Relaxed surfaces of CoGa7Sb8 (F-43m)

Miller indices refer to the conventional cell with roughly a = 12.1 Å. A slab's termination, or an adsorbate's site, needn't be the most stable one. Unless it was free, the lattice is the bulk crystal's, which may come from another functional.

A (100) slab (2 Co, 14 Ga and 16 Sb atoms), relaxed in RPBE:
32
Lattice="8.7967 0 0 0 8.7967 0 0 0 26.7205" pbc="T T F"
Sb 6.536 0.144 8.529
Sb 2.261 8.652 8.529
Sb 2.37 3.491 8.869
Sb 6.427 5.306 8.869
Ga 5.914 2.657 9.215
Ga 2.883 6.139 9.215
Ga 0 0 10.109
Ga 0 4.398 10.096
Co 4.398 4.398 10.104
Ga 4.398 0 10.293
Sb 8.779 2.194 11.742
Sb 4.279 2.37 11.739
Sb 4.518 6.426 11.739
Sb 0.018 6.603 11.742
Ga 6.561 2.3 13.293
Ga 2.236 6.496 13.293
Ga 2.098 2.162 13.428
Ga 6.699 6.635 13.428
Sb 6.769 0.12 14.981
Sb 2.205 4.38 14.979
Sb 6.592 4.417 14.979
Sb 2.028 8.677 14.981
Ga 4.398 0 16.428
Co 0 0 16.616
Ga 0 4.398 16.625
Ga 4.398 4.398 16.611
Ga 1.741 1.515 17.506
Ga 7.056 7.281 17.506
Sb 7.889 2.028 17.852
Sb 0.908 6.768 17.852
Sb 4.254 2.138 18.191
Sb 4.543 6.659 18.191

A (100) slab with H added as an adsorbate (2 Co, 14 Ga, 1 H and 16 Sb atoms), relaxed in RPBE with the first 22 atoms held:
33
Lattice="8.7967 0 0 0 8.7967 0 0 0 26.7205" pbc="T T F"
Sb 6.536 0.144 7.279
Sb 2.261 8.652 7.279
Sb 2.37 3.491 7.618
Sb 6.427 5.306 7.618
Ga 5.914 2.657 7.964
Ga 2.883 6.139 7.964
Ga 0 4.398 8.846
Ga 0 0 8.859
Co 4.398 4.398 8.854
Ga 4.398 0 9.042
Sb 8.778 2.194 10.492
Sb 4.279 2.371 10.489
Sb 4.518 6.426 10.489
Sb 0.018 6.603 10.492
Ga 6.56 2.3 12.043
Ga 2.236 6.496 12.043
Ga 2.098 2.162 12.178
Ga 6.699 6.635 12.178
Sb 6.769 0.12 13.731
Sb 2.205 4.38 13.729
Sb 6.592 4.417 13.729
Sb 2.028 8.677 13.731
Ga 4.379 0.009 15.144
Ga 0.026 4.367 15.386
Ga 4.398 4.432 15.369
Co 8.749 8.774 15.403
Ga 1.688 1.523 16.202
Ga 7.028 7.426 16.334
Sb 7.775 1.996 16.534
Sb 0.947 6.682 16.7
Sb 4.203 2.158 16.917
Sb 4.55 6.706 16.957
H 8.737 6.56 18.14

A (100) slab with H added as an adsorbate (2 Co, 14 Ga, 1 H and 16 Sb atoms), relaxed in RPBE with the first 22 atoms held:
33
Lattice="8.7967 0 0 0 8.7967 0 0 0 26.7205" pbc="T T F"
Sb 6.536 0.144 7.279
Sb 2.261 8.652 7.279
Sb 2.37 3.491 7.618
Sb 6.427 5.306 7.618
Ga 5.914 2.657 7.964
Ga 2.883 6.139 7.964
Ga 0 4.398 8.846
Ga 0 0 8.859
Co 4.398 4.398 8.854
Ga 4.398 0 9.042
Sb 8.778 2.194 10.492
Sb 4.279 2.371 10.489
Sb 4.518 6.426 10.489
Sb 0.018 6.603 10.492
Ga 6.56 2.3 12.043
Ga 2.236 6.496 12.043
Ga 2.098 2.162 12.178
Ga 6.699 6.635 12.178
Sb 6.769 0.12 13.731
Sb 2.205 4.38 13.729
Sb 6.592 4.417 13.729
Sb 2.028 8.677 13.731
Ga 4.372 0.038 15.154
Ga 0.003 4.318 15.364
Ga 4.392 4.458 15.37
Co 8.787 8.642 15.422
H 1.17 7.584 15.767
Ga 1.649 1.565 16.182
Ga 6.94 7.354 16.421
Sb 7.77 1.908 16.483
Sb 4.154 2.178 16.909
Sb 4.437 6.735 16.946
Sb 0.502 6.388 17.121
